Relaxed structures from a DFT study of these cases:
- a 2-atom Co cluster on Rh(111)
- a single Co adatom on Rh(111)
- a 3-atom Co cluster on Rh(111)
- a 4-atom Co cluster on Rh(111)
- a 5-atom Co cluster on Rh(111)
- a 6-atom Co cluster on Rh(111)

They can include metastable forms and reference structures, such as a clean host or a free molecule. Learned potentials proposed many of the starting structures, and made any amorphous part.

A slab (CoRh64, net moment 3.2 μB), relaxed in PBEsol with the first 32 atoms held:
65
Lattice="10.692 0 0 5.346 9.2596 0 0 0 25.047" pbc="T T F"
Rh 1.336 0.772 1.996
Rh 4.01 0.772 1.996
Rh 6.682 0.772 1.996
Rh 9.356 0.772 1.996
Rh 2.673 3.087 1.996
Rh 5.346 3.087 1.996
Rh 8.019 3.087 1.996
Rh 10.692 3.087 1.996
Rh 4.01 5.401 1.996
Rh 6.682 5.401 1.996
Rh 9.356 5.401 1.996
Rh 12.028 5.401 1.996
Rh 5.346 7.716 1.996
Rh 8.019 7.716 1.996
Rh 10.692 7.716 1.996
Rh 13.365 7.716 1.996
Rh 2.673 1.543 4.178
Rh 5.346 1.543 4.178
Rh 8.019 1.543 4.178
Rh 10.692 1.543 4.178
Rh 4.01 3.858 4.178
Rh 6.682 3.858 4.178
Rh 9.356 3.858 4.178
Rh 12.028 3.858 4.178
Rh 5.346 6.173 4.178
Rh 8.019 6.173 4.178
Rh 10.692 6.173 4.178
Rh 13.365 6.173 4.178
Rh 6.682 8.488 4.178
Rh 9.356 8.488 4.178
Rh 12.028 8.488 4.178
Rh 14.702 8.488 4.178
Rh 0.001 0.002 6.319
Rh 2.674 0 6.322
Rh 8.021 0 6.322
Rh 4.006 2.318 6.324
Rh 6.689 2.319 6.324
Rh 9.359 2.323 6.326
Rh 12.028 2.323 6.327
Rh 5.347 4.631 6.322
Rh 8.028 4.629 6.326
Rh 10.693 4.63 6.343
Rh 13.359 4.629 6.326
Rh 4.01 6.945 6.319
Rh 6.685 6.945 6.319
Rh 9.362 6.94 6.327
Rh 12.025 6.94 6.326
Rh 10.693 9.255 6.325
Rh 1.343 0.763 8.472
Rh 4.014 0.774 8.469
Rh 6.682 0.773 8.469
Rh 9.352 0.763 8.472
Rh 10.694 2.998 8.511
Rh 2.683 3.083 8.482
Rh 5.348 3.085 8.469
Rh 8.012 3.083 8.482
Rh 4.022 5.402 8.472
Rh 6.673 5.402 8.472
Rh 9.28 5.447 8.511
Rh 12.109 5.448 8.511
Rh 5.348 7.717 8.467
Rh 8.015 7.727 8.472
Rh 10.694 7.727 8.482
Rh 13.372 7.727 8.472
Co 10.696 4.632 10.169

A slab (CoRh64, net moment 2.3 μB), relaxed in r2SCAN+rVV10 with the first 32 atoms held:
65
Lattice="10.7147 0 0 5.3573 9.2792 0 0 0 25.1" pbc="T T F"
Rh 1.339 0.774 2
Rh 4.019 0.774 2
Rh 6.696 0.774 2
Rh 9.376 0.774 2
Rh 2.679 3.093 2
Rh 5.357 3.093 2
Rh 8.036 3.093 2
Rh 10.715 3.093 2
Rh 4.019 5.412 2
Rh 6.696 5.412 2
Rh 9.376 5.412 2
Rh 12.054 5.412 2
Rh 5.357 7.732 2
Rh 8.036 7.732 2
Rh 10.715 7.732 2
Rh 13.393 7.732 2
Rh 2.679 1.546 4.187
Rh 5.357 1.546 4.187
Rh 8.036 1.546 4.187
Rh 10.715 1.546 4.187
Rh 4.019 3.866 4.187
Rh 6.696 3.866 4.187
Rh 9.376 3.866 4.187
Rh 12.054 3.866 4.187
Rh 5.357 6.186 4.187
Rh 8.036 6.186 4.187
Rh 10.715 6.186 4.187
Rh 13.393 6.186 4.187
Rh 6.696 8.506 4.187
Rh 9.376 8.506 4.187
Rh 12.054 8.506 4.187
Rh 14.733 8.506 4.187
Rh 0 0.001 6.34
Rh 2.678 -0.001 6.343
Rh 8.037 -0.001 6.343
Rh 4.012 2.323 6.345
Rh 6.702 2.323 6.345
Rh 9.377 2.324 6.341
Rh 12.052 2.324 6.34
Rh 5.357 4.64 6.343
Rh 8.041 4.639 6.34
Rh 10.715 4.639 6.344
Rh 13.388 4.639 6.34
Rh 4.017 6.958 6.339
Rh 6.698 6.958 6.339
Rh 9.378 6.955 6.341
Rh 12.051 6.955 6.341
Rh 10.715 9.272 6.345
Rh 1.343 0.767 8.503
Rh 4.019 0.774 8.499
Rh 6.695 0.774 8.499
Rh 9.372 0.767 8.503
Rh 10.715 3.042 8.528
Rh 2.683 3.09 8.508
Rh 5.357 3.091 8.499
Rh 8.032 3.09 8.508
Rh 4.025 5.413 8.502
Rh 6.689 5.413 8.503
Rh 9.331 5.438 8.528
Rh 12.098 5.438 8.528
Rh 5.357 7.732 8.498
Rh 8.032 7.738 8.503
Rh 10.714 7.737 8.508
Rh 13.397 7.738 8.502
Co 10.714 4.64 10.336

A slab (CoRh64, net moment 3.6 μB), relaxed in RPBE with the first 32 atoms held:
65
Lattice="10.9002 0 0 5.4501 9.4399 0 0 0 25.5347" pbc="T T F"
Rh 1.362 0.787 2.035
Rh 4.088 0.787 2.035
Rh 6.812 0.787 2.035
Rh 9.538 0.787 2.035
Rh 2.725 3.147 2.035
Rh 5.45 3.147 2.035
Rh 8.175 3.147 2.035
Rh 10.9 3.147 2.035
Rh 4.088 5.506 2.035
Rh 6.812 5.506 2.035
Rh 9.538 5.506 2.035
Rh 12.262 5.506 2.035
Rh 5.45 7.866 2.035
Rh 8.175 7.866 2.035
Rh 10.9 7.866 2.035
Rh 13.625 7.866 2.035
Rh 2.725 1.573 4.259
Rh 5.45 1.573 4.259
Rh 8.175 1.573 4.259
Rh 10.9 1.573 4.259
Rh 4.088 3.933 4.259
Rh 6.812 3.933 4.259
Rh 9.538 3.933 4.259
Rh 12.262 3.933 4.259
Rh 5.45 6.293 4.259
Rh 8.175 6.293 4.259
Rh 10.9 6.293 4.259
Rh 13.625 6.293 4.259
Rh 6.812 8.653 4.259
Rh 9.538 8.653 4.259
Rh 12.262 8.653 4.259
Rh 14.988 8.653 4.259
Rh 0 0.001 6.437
Rh 2.725 -0.001 6.44
Rh 8.176 -0.001 6.44
Rh 4.082 2.363 6.442
Rh 6.819 2.363 6.442
Rh 9.541 2.368 6.444
Rh 12.26 2.368 6.444
Rh 5.45 4.721 6.44
Rh 8.183 4.719 6.444
Rh 13.617 4.719 6.444
Rh 4.086 7.079 6.437
Rh 6.814 7.079 6.437
Rh 9.543 7.073 6.444
Rh 12.258 7.073 6.444
Rh 10.9 9.433 6.442
Rh 10.9 4.72 6.457
Rh 1.368 0.777 8.634
Rh 4.09 0.788 8.63
Rh 6.81 0.788 8.63
Rh 9.532 0.777 8.634
Rh 2.735 3.141 8.642
Rh 5.45 3.144 8.63
Rh 8.165 3.141 8.642
Rh 4.099 5.507 8.634
Rh 6.801 5.507 8.634
Rh 5.45 7.866 8.628
Rh 8.169 7.876 8.634
Rh 10.9 7.878 8.642
Rh 13.631 7.876 8.634
Rh 10.9 3.064 8.677
Rh 9.467 5.547 8.677
Rh 12.334 5.547 8.677
Co 10.9 4.72 10.404

A slab (Co2Rh64, net moment 5.3 μB), relaxed in PBEsol with the first 32 atoms held:
66
Lattice="10.692 0 0 5.346 9.2596 0 0 0 25.047" pbc="T T F"
Rh 1.336 0.772 1.996
Rh 4.01 0.772 1.996
Rh 6.682 0.772 1.996
Rh 9.356 0.772 1.996
Rh 2.673 3.087 1.996
Rh 5.346 3.087 1.996
Rh 8.019 3.087 1.996
Rh 10.692 3.087 1.996
Rh 4.01 5.401 1.996
Rh 6.682 5.401 1.996
Rh 9.356 5.401 1.996
Rh 12.028 5.401 1.996
Rh 5.346 7.716 1.996
Rh 8.019 7.716 1.996
Rh 10.692 7.716 1.996
Rh 13.365 7.716 1.996
Rh 2.673 1.543 4.178
Rh 5.346 1.543 4.178
Rh 8.019 1.543 4.178
Rh 10.692 1.543 4.178
Rh 4.01 3.858 4.178
Rh 6.682 3.858 4.178
Rh 9.356 3.858 4.178
Rh 12.028 3.858 4.178
Rh 5.346 6.173 4.178
Rh 8.019 6.173 4.178
Rh 10.692 6.173 4.178
Rh 13.365 6.173 4.178
Rh 6.682 8.488 4.178
Rh 9.356 8.488 4.178
Rh 12.028 8.488 4.178
Rh 14.702 8.488 4.178
Rh 5.345 0.002 6.322
Rh 8.018 0.001 6.322
Rh 1.344 2.312 6.327
Rh 4.016 2.321 6.335
Rh 6.68 2.322 6.327
Rh 9.355 2.314 6.322
Rh 2.682 4.631 6.328
Rh 5.345 4.635 6.332
Rh 8.018 4.631 6.317
Rh 10.693 4.633 6.322
Rh 4.016 6.942 6.331
Rh 6.679 6.944 6.333
Rh 9.348 6.945 6.327
Rh 12.028 6.947 6.322
Rh 5.351 9.253 6.327
Rh 8.018 9.252 6.335
Rh 1.338 0.781 8.482
Rh 4.01 0.772 8.478
Rh 6.677 0.779 8.473
Rh 9.354 0.78 8.473
Rh 2.669 3.083 8.482
Rh 5.346 3.06 8.524
Rh 8.04 3.068 8.473
Rh 10.699 3.085 8.468
Rh 3.938 5.439 8.518
Rh 6.763 5.354 8.466
Rh 9.381 5.394 8.474
Rh 12.022 5.401 8.472
Rh 8.042 7.733 8.523
Rh 10.684 7.72 8.472
Rh 13.338 7.734 8.474
Rh 5.279 7.764 8.519
Co 5.323 4.891 10.298
Co 6.447 6.835 10.296

A slab (Co2Rh64, net moment 4.8 μB), relaxed in r2SCAN+rVV10 with the first 32 atoms held:
66
Lattice="10.7147 0 0 5.3573 9.2792 0 0 0 25.1" pbc="T T F"
Rh 1.339 0.774 2
Rh 4.019 0.774 2
Rh 6.696 0.774 2
Rh 9.376 0.774 2
Rh 2.679 3.093 2
Rh 5.357 3.093 2
Rh 8.036 3.093 2
Rh 10.715 3.093 2
Rh 4.019 5.412 2
Rh 6.696 5.412 2
Rh 9.376 5.412 2
Rh 12.054 5.412 2
Rh 5.357 7.732 2
Rh 8.036 7.732 2
Rh 10.715 7.732 2
Rh 13.393 7.732 2
Rh 2.679 1.546 4.187
Rh 5.357 1.546 4.187
Rh 8.036 1.546 4.187
Rh 10.715 1.546 4.187
Rh 4.019 3.866 4.187
Rh 6.696 3.866 4.187
Rh 9.376 3.866 4.187
Rh 12.054 3.866 4.187
Rh 5.357 6.186 4.187
Rh 8.036 6.186 4.187
Rh 10.715 6.186 4.187
Rh 13.393 6.186 4.187
Rh 6.696 8.506 4.187
Rh 9.376 8.506 4.187
Rh 12.054 8.506 4.187
Rh 14.733 8.506 4.187
Rh 5.356 -0.001 6.342
Rh 1.343 2.315 6.35
Rh 4.018 2.32 6.341
Rh 6.694 2.324 6.343
Rh 9.371 2.319 6.346
Rh 2.685 4.637 6.342
Rh 5.358 4.637 6.345
Rh 8.03 4.639 6.342
Rh 10.712 4.641 6.344
Rh 4.025 6.951 6.348
Rh 6.695 6.954 6.342
Rh 9.37 6.955 6.34
Rh 12.054 6.959 6.343
Rh 5.36 9.27 6.346
Rh 13.393 9.277 6.343
Rh 8.033 9.27 6.351
Rh 1.339 0.777 8.515
Rh 4.022 0.779 8.507
Rh 6.693 0.774 8.504
Rh 9.373 0.779 8.504
Rh 2.675 3.087 8.508
Rh 5.356 3.062 8.539
Rh 8.042 3.079 8.509
Rh 10.716 3.092 8.501
Rh 3.962 5.434 8.534
Rh 6.755 5.405 8.518
Rh 9.396 5.405 8.506
Rh 12.048 5.41 8.501
Rh 10.713 7.733 8.503
Rh 13.378 7.74 8.506
Rh 5.311 7.766 8.523
Rh 8.073 7.761 8.537
Co 5.406 4.793 10.384
Co 6.59 6.982 10.402

A slab (Co2Rh64, net moment 5.9 μB), relaxed in RPBE with the first 32 atoms held:
66
Lattice="10.9002 0 0 5.4501 9.4399 0 0 0 25.5347" pbc="T T F"
Rh 1.362 0.787 2.035
Rh 4.088 0.787 2.035
Rh 6.812 0.787 2.035
Rh 9.538 0.787 2.035
Rh 2.725 3.147 2.035
Rh 5.45 3.147 2.035
Rh 8.175 3.147 2.035
Rh 10.9 3.147 2.035
Rh 4.088 5.506 2.035
Rh 6.812 5.506 2.035
Rh 9.538 5.506 2.035
Rh 12.262 5.506 2.035
Rh 5.45 7.866 2.035
Rh 8.175 7.866 2.035
Rh 10.9 7.866 2.035
Rh 13.625 7.866 2.035
Rh 2.725 1.573 4.259
Rh 5.45 1.573 4.259
Rh 8.175 1.573 4.259
Rh 10.9 1.573 4.259
Rh 4.088 3.933 4.259
Rh 6.812 3.933 4.259
Rh 9.538 3.933 4.259
Rh 12.262 3.933 4.259
Rh 5.45 6.293 4.259
Rh 8.175 6.293 4.259
Rh 10.9 6.293 4.259
Rh 13.625 6.293 4.259
Rh 6.812 8.653 4.259
Rh 9.538 8.653 4.259
Rh 12.262 8.653 4.259
Rh 14.988 8.653 4.259
Rh 5.448 0.001 6.44
Rh 1.369 2.356 6.446
Rh 6.809 2.367 6.444
Rh 9.534 2.359 6.441
Rh 2.734 4.721 6.446
Rh 5.45 4.723 6.448
Rh 8.169 4.723 6.438
Rh 10.899 4.723 6.441
Rh 4.096 7.074 6.449
Rh 6.809 7.078 6.447
Rh 9.53 7.079 6.444
Rh 12.263 7.081 6.44
Rh 5.454 9.431 6.446
Rh 13.624 9.438 6.44
Rh 4.092 2.366 6.451
Rh 8.172 9.432 6.45
Rh 1.362 0.792 8.642
Rh 4.087 0.787 8.638
Rh 6.805 0.793 8.632
Rh 9.534 0.794 8.632
Rh 2.719 3.143 8.642
Rh 8.191 3.133 8.634
Rh 10.905 3.143 8.629
Rh 6.881 5.468 8.643
Rh 9.558 5.499 8.634
Rh 12.254 5.506 8.632
Rh 10.89 7.87 8.632
Rh 13.6 7.881 8.635
Rh 5.449 3.118 8.688
Rh 4.019 5.539 8.686
Rh 5.388 7.909 8.686
Rh 8.199 7.882 8.688
Co 5.425 4.973 10.524
Co 6.58 6.975 10.526

A slab (Co3Rh64, net moment 7.7 μB), relaxed in PBEsol with the first 32 atoms held:
67
Lattice="10.692 0 0 5.346 9.2596 0 0 0 25.047" pbc="T T F"
Rh 1.336 0.772 1.996
Rh 4.01 0.772 1.996
Rh 6.682 0.772 1.996
Rh 9.356 0.772 1.996
Rh 2.673 3.087 1.996
Rh 5.346 3.087 1.996
Rh 8.019 3.087 1.996
Rh 10.692 3.087 1.996
Rh 4.01 5.401 1.996
Rh 6.682 5.401 1.996
Rh 9.356 5.401 1.996
Rh 12.028 5.401 1.996
Rh 5.346 7.716 1.996
Rh 8.019 7.716 1.996
Rh 10.692 7.716 1.996
Rh 13.365 7.716 1.996
Rh 2.673 1.543 4.178
Rh 5.346 1.543 4.178
Rh 8.019 1.543 4.178
Rh 10.692 1.543 4.178
Rh 4.01 3.858 4.178
Rh 6.682 3.858 4.178
Rh 9.356 3.858 4.178
Rh 12.028 3.858 4.178
Rh 5.346 6.173 4.178
Rh 8.019 6.173 4.178
Rh 10.692 6.173 4.178
Rh 13.365 6.173 4.178
Rh 6.682 8.488 4.178
Rh 9.356 8.488 4.178
Rh 12.028 8.488 4.178
Rh 14.702 8.488 4.178
Rh 2.673 0 6.325
Rh 1.34 2.319 6.33
Rh 4.006 2.319 6.33
Rh 6.678 2.312 6.324
Rh 9.361 2.312 6.325
Rh 5.34 4.633 6.326
Rh 8.019 4.636 6.324
Rh 10.698 4.633 6.326
Rh 13.365 4.634 6.331
Rh 6.678 6.945 6.33
Rh 9.361 6.945 6.33
Rh 12.033 6.942 6.331
Rh 14.698 6.942 6.331
Rh 5.344 9.255 6.331
Rh 10.694 9.255 6.331
Rh 13.365 9.253 6.326
Rh 1.339 0.77 8.479
Rh 4.007 0.77 8.478
Rh 6.678 0.789 8.478
Rh 9.36 0.789 8.478
Rh 2.673 3.054 8.53
Rh 5.359 3.074 8.478
Rh 8.019 3.087 8.469
Rh 10.68 3.074 8.478
Rh 4.071 5.366 8.492
Rh 6.7 5.397 8.478
Rh 9.339 5.397 8.478
Rh 11.968 5.366 8.492
Rh 5.375 7.733 8.53
Rh 8.019 7.719 8.478
Rh 10.664 7.733 8.53
Rh 13.365 7.787 8.492
Co 13.365 4.839 10.367
Co 12.21 6.84 10.367
Co 14.521 6.84 10.367

A slab (Co3Rh64, net moment 7 μB), relaxed in r2SCAN+rVV10 with the first 32 atoms held:
67
Lattice="10.7147 0 0 5.3573 9.2792 0 0 0 25.1" pbc="T T F"
Rh 1.339 0.774 2
Rh 4.019 0.774 2
Rh 6.696 0.774 2
Rh 9.376 0.774 2
Rh 2.679 3.093 2
Rh 5.357 3.093 2
Rh 8.036 3.093 2
Rh 10.715 3.093 2
Rh 4.019 5.412 2
Rh 6.696 5.412 2
Rh 9.376 5.412 2
Rh 12.054 5.412 2
Rh 5.357 7.732 2
Rh 8.036 7.732 2
Rh 10.715 7.732 2
Rh 13.393 7.732 2
Rh 2.679 1.546 4.187
Rh 5.357 1.546 4.187
Rh 8.036 1.546 4.187
Rh 10.715 1.546 4.187
Rh 4.019 3.866 4.187
Rh 6.696 3.866 4.187
Rh 9.376 3.866 4.187
Rh 12.054 3.866 4.187
Rh 5.357 6.186 4.187
Rh 8.036 6.186 4.187
Rh 10.715 6.186 4.187
Rh 13.393 6.186 4.187
Rh 6.696 8.506 4.187
Rh 9.376 8.506 4.187
Rh 12.054 8.506 4.187
Rh 14.733 8.506 4.187
Rh 2.679 0 6.343
Rh 4.019 2.327 6.342
Rh 6.693 2.318 6.346
Rh 9.379 2.318 6.346
Rh 12.054 2.327 6.342
Rh 5.356 4.64 6.335
Rh 8.036 4.643 6.346
Rh 10.715 4.64 6.335
Rh 6.691 6.955 6.342
Rh 9.381 6.955 6.342
Rh 10.721 9.276 6.342
Rh 13.393 9.278 6.335
Rh 16.066 9.276 6.342
Rh 13.393 4.646 6.353
Rh 12.06 6.956 6.353
Rh 14.727 6.956 6.353
Rh 1.341 0.772 8.506
Rh 4.016 0.772 8.506
Rh 6.691 0.787 8.506
Rh 9.381 0.787 8.506
Rh 5.366 3.081 8.506
Rh 8.036 3.093 8.503
Rh 10.706 3.081 8.506
Rh 4.08 5.377 8.534
Rh 6.711 5.411 8.506
Rh 9.361 5.411 8.506
Rh 11.992 5.377 8.534
Rh 8.036 7.735 8.506
Rh 13.393 7.804 8.534
Rh 2.679 3.045 8.552
Rh 5.399 7.756 8.552
Rh 10.673 7.756 8.552
Co 13.393 4.767 10.401
Co 12.165 6.895 10.401
Co 14.622 6.896 10.401

A slab (Co3Rh64, net moment 8.2 μB), relaxed in RPBE with the first 32 atoms held:
67
Lattice="10.9002 0 0 5.4501 9.4399 0 0 0 25.5347" pbc="T T F"
Rh 1.362 0.787 2.035
Rh 4.088 0.787 2.035
Rh 6.812 0.787 2.035
Rh 9.538 0.787 2.035
Rh 2.725 3.147 2.035
Rh 5.45 3.147 2.035
Rh 8.175 3.147 2.035
Rh 10.9 3.147 2.035
Rh 4.088 5.506 2.035
Rh 6.812 5.506 2.035
Rh 9.538 5.506 2.035
Rh 12.262 5.506 2.035
Rh 5.45 7.866 2.035
Rh 8.175 7.866 2.035
Rh 10.9 7.866 2.035
Rh 13.625 7.866 2.035
Rh 2.725 1.573 4.259
Rh 5.45 1.573 4.259
Rh 8.175 1.573 4.259
Rh 10.9 1.573 4.259
Rh 4.088 3.933 4.259
Rh 6.812 3.933 4.259
Rh 9.538 3.933 4.259
Rh 12.262 3.933 4.259
Rh 5.45 6.293 4.259
Rh 8.175 6.293 4.259
Rh 10.9 6.293 4.259
Rh 13.625 6.293 4.259
Rh 6.812 8.653 4.259
Rh 9.538 8.653 4.259
Rh 12.262 8.653 4.259
Rh 14.988 8.653 4.259
Rh 2.725 0 6.442
Rh 1.365 2.365 6.446
Rh 4.085 2.365 6.446
Rh 6.808 2.357 6.442
Rh 9.543 2.357 6.442
Rh 5.442 4.725 6.444
Rh 8.175 4.726 6.442
Rh 10.909 4.724 6.444
Rh 6.807 7.08 6.446
Rh 9.544 7.08 6.446
Rh 5.447 9.434 6.447
Rh 10.903 9.434 6.447
Rh 13.625 9.43 6.444
Rh 13.625 4.726 6.452
Rh 12.268 7.077 6.452
Rh 14.982 7.077 6.452
Rh 1.365 0.785 8.638
Rh 4.085 0.785 8.638
Rh 6.808 0.804 8.637
Rh 9.542 0.803 8.637
Rh 5.463 3.134 8.637
Rh 8.175 3.147 8.629
Rh 10.888 3.134 8.637
Rh 6.83 5.502 8.637
Rh 9.521 5.502 8.637
Rh 8.175 7.869 8.638
Rh 2.725 3.111 8.693
Rh 4.149 5.471 8.672
Rh 12.201 5.471 8.672
Rh 5.481 7.884 8.693
Rh 10.869 7.884 8.693
Rh 13.625 7.938 8.672
Co 13.625 4.926 10.588
Co 12.441 6.977 10.588
Co 14.809 6.977 10.588

A slab (Co4Rh64, net moment 10 μB), relaxed in PBEsol with the first 32 atoms held:
68
Lattice="10.692 0 0 5.346 9.2596 0 0 0 25.047" pbc="T T F"
Rh 1.336 0.772 1.996
Rh 4.01 0.772 1.996
Rh 6.682 0.772 1.996
Rh 9.356 0.772 1.996
Rh 2.673 3.087 1.996
Rh 5.346 3.087 1.996
Rh 8.019 3.087 1.996
Rh 10.692 3.087 1.996
Rh 4.01 5.401 1.996
Rh 6.682 5.401 1.996
Rh 9.356 5.401 1.996
Rh 12.028 5.401 1.996
Rh 5.346 7.716 1.996
Rh 8.019 7.716 1.996
Rh 10.692 7.716 1.996
Rh 13.365 7.716 1.996
Rh 2.673 1.543 4.178
Rh 5.346 1.543 4.178
Rh 8.019 1.543 4.178
Rh 10.692 1.543 4.178
Rh 4.01 3.858 4.178
Rh 6.682 3.858 4.178
Rh 9.356 3.858 4.178
Rh 12.028 3.858 4.178
Rh 5.346 6.173 4.178
Rh 8.019 6.173 4.178
Rh 10.692 6.173 4.178
Rh 13.365 6.173 4.178
Rh 6.682 8.488 4.178
Rh 9.356 8.488 4.178
Rh 12.028 8.488 4.178
Rh 14.702 8.488 4.178
Rh 5.346 0.003 6.328
Rh 10.693 0.005 6.313
Rh 1.339 2.306 6.337
Rh 4.014 2.321 6.335
Rh 6.679 2.321 6.334
Rh 9.353 2.305 6.337
Rh 2.678 4.627 6.328
Rh 5.347 4.635 6.335
Rh 8.015 4.627 6.329
Rh 10.692 4.627 6.333
Rh 6.69 6.939 6.315
Rh 9.353 6.945 6.331
Rh 12.032 6.945 6.331
Rh 14.695 6.939 6.315
Rh 8.013 9.257 6.34
Rh 13.372 9.256 6.341
Rh 5.346 7.718 8.385
Rh 1.361 0.79 8.534
Rh 4.017 0.782 8.483
Rh 6.676 0.783 8.484
Rh 9.333 0.789 8.534
Rh 2.663 3.078 8.484
Rh 5.347 3.09 8.543
Rh 8.03 3.077 8.485
Rh 10.692 3.088 8.486
Rh 3.942 5.385 8.507
Rh 6.751 5.384 8.508
Rh 9.372 5.397 8.481
Rh 12.013 5.397 8.48
Rh 8.064 7.736 8.532
Rh 10.692 7.722 8.479
Rh 13.32 7.737 8.532
Co 5.343 4.966 10.395
Co 4.175 7.008 10.373
Co 6.514 7.005 10.373
Co 5.348 9.055 10.373

A slab (Co4Rh64, net moment 9.3 μB), relaxed in PBEsol with the first 32 atoms held:
68
Lattice="10.692 0 0 5.346 9.2596 0 0 0 25.047" pbc="T T F"
Rh 1.336 0.772 1.996
Rh 4.01 0.772 1.996
Rh 6.682 0.772 1.996
Rh 9.356 0.772 1.996
Rh 2.673 3.087 1.996
Rh 5.346 3.087 1.996
Rh 8.019 3.087 1.996
Rh 10.692 3.087 1.996
Rh 4.01 5.401 1.996
Rh 6.682 5.401 1.996
Rh 9.356 5.401 1.996
Rh 12.028 5.401 1.996
Rh 5.346 7.716 1.996
Rh 8.019 7.716 1.996
Rh 10.692 7.716 1.996
Rh 13.365 7.716 1.996
Rh 2.673 1.543 4.178
Rh 5.346 1.543 4.178
Rh 8.019 1.543 4.178
Rh 10.692 1.543 4.178
Rh 4.01 3.858 4.178
Rh 6.682 3.858 4.178
Rh 9.356 3.858 4.178
Rh 12.028 3.858 4.178
Rh 5.346 6.173 4.178
Rh 8.019 6.173 4.178
Rh 10.692 6.173 4.178
Rh 13.365 6.173 4.178
Rh 6.682 8.488 4.178
Rh 9.356 8.488 4.178
Rh 12.028 8.488 4.178
Rh 14.702 8.488 4.178
Rh 2.673 0 6.317
Rh 5.346 0.006 6.327
Rh 8.02 0 6.317
Rh 10.692 0.005 6.333
Rh 4.005 2.315 6.333
Rh 6.687 2.315 6.333
Rh 9.36 2.312 6.332
Rh 12.025 2.312 6.332
Rh 2.671 4.625 6.332
Rh 5.346 4.63 6.327
Rh 8.021 4.625 6.332
Rh 10.692 4.629 6.317
Rh 4.012 6.948 6.333
Rh 6.68 6.948 6.333
Rh 9.35 6.941 6.326
Rh 12.034 6.941 6.326
Rh 1.397 0.737 8.48
Rh 9.295 0.737 8.48
Rh 4.024 0.767 8.479
Rh 6.668 0.767 8.479
Rh 2.697 3.1 8.54
Rh 5.346 3.089 8.481
Rh 7.995 3.1 8.54
Rh 10.692 3.156 8.48
Rh 4.012 5.4 8.481
Rh 6.68 5.4 8.481
Rh 9.353 5.417 8.478
Rh 12.032 5.416 8.478
Rh 5.346 7.689 8.54
Rh 8.031 7.706 8.479
Rh 10.692 7.716 8.471
Rh 13.354 7.706 8.478
Co 10.692 0.176 10.38
Co 9.508 2.227 10.38
Co 11.876 2.227 10.38
Co 10.692 1.543 12.168

A slab (Co4Rh64, net moment 9.3 μB), relaxed in r2SCAN+rVV10 with the first 32 atoms held:
68
Lattice="10.7147 0 0 5.3573 9.2792 0 0 0 25.1" pbc="T T F"
Rh 1.339 0.774 2
Rh 4.019 0.774 2
Rh 6.696 0.774 2
Rh 9.376 0.774 2
Rh 2.679 3.093 2
Rh 5.357 3.093 2
Rh 8.036 3.093 2
Rh 10.715 3.093 2
Rh 4.019 5.412 2
Rh 6.696 5.412 2
Rh 9.376 5.412 2
Rh 12.054 5.412 2
Rh 5.357 7.732 2
Rh 8.036 7.732 2
Rh 10.715 7.732 2
Rh 13.393 7.732 2
Rh 2.679 1.546 4.187
Rh 5.357 1.546 4.187
Rh 8.036 1.546 4.187
Rh 10.715 1.546 4.187
Rh 4.019 3.866 4.187
Rh 6.696 3.866 4.187
Rh 9.376 3.866 4.187
Rh 12.054 3.866 4.187
Rh 5.357 6.186 4.187
Rh 8.036 6.186 4.187
Rh 10.715 6.186 4.187
Rh 13.393 6.186 4.187
Rh 6.696 8.506 4.187
Rh 9.376 8.506 4.187
Rh 12.054 8.506 4.187
Rh 14.733 8.506 4.187
Rh 5.357 0.001 6.347
Rh 10.715 0.01 6.327
Rh 1.34 2.317 6.35
Rh 4.018 2.326 6.348
Rh 6.697 2.326 6.348
Rh 9.375 2.317 6.35
Rh 2.684 4.639 6.349
Rh 8.031 4.639 6.349
Rh 6.699 6.958 6.34
Rh 9.372 6.955 6.344
Rh 12.057 6.955 6.344
Rh 14.73 6.958 6.34
Rh 5.357 4.647 6.352
Rh 10.715 4.637 6.359
Rh 8.026 9.275 6.352
Rh 13.403 9.275 6.352
Rh 5.357 7.75 8.449
Rh 4.023 0.774 8.512
Rh 6.692 0.774 8.512
Rh 2.672 3.083 8.517
Rh 8.043 3.083 8.517
Rh 10.715 3.088 8.517
Rh 3.968 5.379 8.544
Rh 6.746 5.379 8.544
Rh 9.389 5.409 8.514
Rh 12.04 5.409 8.514
Rh 10.715 7.733 8.508
Rh 1.371 0.792 8.553
Rh 9.344 0.792 8.553
Rh 5.357 3.06 8.554
Rh 8.084 7.747 8.556
Rh 13.346 7.747 8.555
Co 4.131 7.003 10.423
Co 6.583 7.003 10.422
Co 5.358 9.147 10.438
Co 5.357 4.829 10.461
